Relaxed structures from a DFT study of atomic N adsorbed on Ru(0001) precovered with 5.9 N per nm²

They can include metastable forms and reference structures, such as a clean host or a free molecule. Learned potentials proposed many of the starting structures, and made any amorphous part.

A slab (N7Ru64), relaxed in rev-vdW-DF2 with the first 32 atoms held:
71
Lattice="10.8425 0 0 -5.4212 9.3898 0 0 0 20" pbc="T T F"
Ru 0 1.565 6
Ru 2.711 1.565 6
Ru 5.421 1.565 6
Ru 8.132 1.565 6
Ru -1.355 3.912 6
Ru 1.355 3.912 6
Ru 4.066 3.912 6
Ru 6.777 3.912 6
Ru -2.711 6.26 6
Ru 0 6.26 6
Ru 2.711 6.26 6
Ru 5.421 6.26 6
Ru -4.066 8.607 6
Ru -1.355 8.607 6
Ru 1.355 8.607 6
Ru 4.066 8.607 6
Ru 1.355 0.783 8.138
Ru 4.066 0.783 8.138
Ru 6.777 0.783 8.138
Ru 9.487 0.783 8.138
Ru 0 3.13 8.138
Ru 2.711 3.13 8.138
Ru 5.421 3.13 8.138
Ru 8.132 3.13 8.138
Ru -1.355 5.477 8.138
Ru 1.355 5.477 8.138
Ru 4.066 5.477 8.138
Ru 6.777 5.477 8.138
Ru -2.711 7.825 8.138
Ru 0 7.825 8.138
Ru 2.711 7.825 8.138
Ru 5.421 7.825 8.138
Ru -1.351 3.907 10.249
Ru 2.718 6.247 10.246
Ru 2.725 1.547 10.283
Ru 0.005 1.567 10.254
Ru 5.421 1.558 10.26
Ru 8.146 1.565 10.286
Ru 1.336 3.905 10.295
Ru 4.068 3.926 10.307
Ru 6.767 3.92 10.271
Ru 0.011 6.245 10.28
Ru -2.712 6.255 10.289
Ru 5.411 6.251 10.254
Ru -4.055 8.622 10.297
Ru -1.356 8.625 10.259
Ru 1.352 8.614 10.281
Ru 4.064 8.589 10.284
Ru 9.441 0.705 12.4
Ru 6.864 0.781 12.392
Ru 8.077 3.146 12.382
Ru 2.698 3.158 12.401
Ru 5.451 3.161 12.386
Ru -1.356 5.511 12.383
Ru 1.339 5.461 12.394
Ru 6.796 5.464 12.384
Ru -2.721 7.799 12.39
Ru 0.019 7.776 12.382
Ru 2.665 7.886 12.395
Ru 5.455 7.862 12.391
Ru 1.339 0.775 12.455
Ru 4.093 0.776 12.504
Ru -0.01 3.146 12.475
Ru 4.066 5.456 12.478
N -0.1 1.475 13.53
N 2.691 1.689 13.549
N 5.605 1.655 13.519
N -1.458 3.982 13.487
N 2.611 6.305 13.499
N 5.526 6.307 13.494
N -1.343 8.433 13.518

A slab (N7Ru64), relaxed in rev-vdW-DF2 with the first 32 atoms held:
71
Lattice="10.8425 0 0 -5.4212 9.3898 0 0 0 20" pbc="T T F"
Ru 0 1.565 6
Ru 2.711 1.565 6
Ru 5.421 1.565 6
Ru 8.132 1.565 6
Ru -1.355 3.912 6
Ru 1.355 3.912 6
Ru 4.066 3.912 6
Ru 6.777 3.912 6
Ru -2.711 6.26 6
Ru 0 6.26 6
Ru 2.711 6.26 6
Ru 5.421 6.26 6
Ru -4.066 8.607 6
Ru -1.355 8.607 6
Ru 1.355 8.607 6
Ru 4.066 8.607 6
Ru 1.355 0.783 8.138
Ru 4.066 0.783 8.138
Ru 6.777 0.783 8.138
Ru 9.487 0.783 8.138
Ru 0 3.13 8.138
Ru 2.711 3.13 8.138
Ru 5.421 3.13 8.138
Ru 8.132 3.13 8.138
Ru -1.355 5.477 8.138
Ru 1.355 5.477 8.138
Ru 4.066 5.477 8.138
Ru 6.777 5.477 8.138
Ru -2.711 7.825 8.138
Ru 0 7.825 8.138
Ru 2.711 7.825 8.138
Ru 5.421 7.825 8.138
Ru 0.001 1.557 10.248
Ru 0.001 6.259 10.24
Ru -4.073 8.611 10.249
Ru 4.073 8.611 10.248
Ru 2.709 1.56 10.306
Ru 5.42 1.584 10.268
Ru 8.137 1.561 10.306
Ru -1.345 3.913 10.279
Ru 1.346 3.918 10.278
Ru 4.084 3.902 10.267
Ru 6.76 3.905 10.269
Ru -2.706 6.264 10.279
Ru 2.701 6.265 10.278
Ru 5.425 6.263 10.306
Ru -1.357 8.601 10.279
Ru 1.36 8.598 10.28
Ru 4.054 0.734 12.387
Ru 6.79 0.733 12.387
Ru 2.664 3.144 12.386
Ru 8.181 3.143 12.387
Ru 0.001 3.15 12.386
Ru -1.375 5.467 12.384
Ru 1.38 5.463 12.388
Ru 4.03 5.511 12.386
Ru 6.813 5.512 12.388
Ru -2.688 7.812 12.385
Ru -0.001 7.847 12.384
Ru 2.694 7.814 12.386
Ru 1.398 0.807 12.48
Ru 9.444 0.807 12.478
Ru 5.421 3.13 12.515
Ru 5.421 7.775 12.48
N 0.004 6.257 13.447
N 5.424 1.39 13.517
N 0.002 1.695 13.541
N 3.916 3.999 13.519
N 6.93 3.997 13.517
N -3.946 8.538 13.538
N 3.954 8.541 13.541

A slab (N7Ru64), relaxed in rev-vdW-DF2 with the first 32 atoms held:
71
Lattice="10.8425 0 0 -5.4212 9.3898 0 0 0 20" pbc="T T F"
Ru 0 1.565 6
Ru 2.711 1.565 6
Ru 5.421 1.565 6
Ru 8.132 1.565 6
Ru -1.355 3.912 6
Ru 1.355 3.912 6
Ru 4.066 3.912 6
Ru 6.777 3.912 6
Ru -2.711 6.26 6
Ru 0 6.26 6
Ru 2.711 6.26 6
Ru 5.421 6.26 6
Ru -4.066 8.607 6
Ru -1.355 8.607 6
Ru 1.355 8.607 6
Ru 4.066 8.607 6
Ru 1.355 0.783 8.138
Ru 4.066 0.783 8.138
Ru 6.777 0.783 8.138
Ru 9.487 0.783 8.138
Ru 0 3.13 8.138
Ru 2.711 3.13 8.138
Ru 5.421 3.13 8.138
Ru 8.132 3.13 8.138
Ru -1.355 5.477 8.138
Ru 1.355 5.477 8.138
Ru 4.066 5.477 8.138
Ru 6.777 5.477 8.138
Ru -2.711 7.825 8.138
Ru 0 7.825 8.138
Ru 2.711 7.825 8.138
Ru 5.421 7.825 8.138
Ru -0.004 1.584 10.302
Ru 2.716 1.567 10.28
Ru 5.414 1.569 10.277
Ru 8.135 1.58 10.302
Ru -1.352 3.888 10.281
Ru 1.357 3.891 10.252
Ru 4.071 3.896 10.291
Ru 6.785 3.894 10.25
Ru -2.713 6.266 10.292
Ru 0.001 6.266 10.292
Ru 2.714 6.272 10.277
Ru 5.417 6.27 10.274
Ru -4.059 8.581 10.27
Ru -1.349 8.583 10.27
Ru 1.357 8.582 10.272
Ru 4.071 8.597 10.275
Ru 4.066 5.511 12.313
Ru 1.358 0.84 12.389
Ru 6.772 0.841 12.389
Ru 9.485 0.843 12.404
Ru 4.066 0.871 12.397
Ru 2.777 3.103 12.398
Ru 5.364 3.103 12.399
Ru -1.356 5.526 12.392
Ru 1.39 5.529 12.379
Ru 6.74 5.528 12.378
Ru 0.024 3.116 12.479
Ru 8.115 3.114 12.477
Ru -2.708 7.8 12.465
Ru 0.003 7.799 12.469
Ru 2.71 7.796 12.458
Ru 5.428 7.794 12.456
N -1.349 4.01 13.519
N 1.493 3.977 13.487
N 6.654 3.977 13.488
N -4.063 8.717 13.511
N -1.347 8.707 13.512
N 1.367 8.721 13.511
N 4.074 8.701 13.51
